Relaxed structures: bilayer ZrTiS4

The layers stand free in vacuum.

One layer alone (4 S, 1 Ti and 1 Zr atoms), relaxed in r2SCAN+rVV10:
6
Lattice="3.5498 0 0 0 6.1515 0 0 0 25.92" pbc="T T F"
S 0 4.168 14.421
S 1.775 0.93 14.462
Zr 1.775 3.061 15.868
Ti 0 6.135 15.859
S 0 1.948 17.308
S 1.775 5.192 17.263
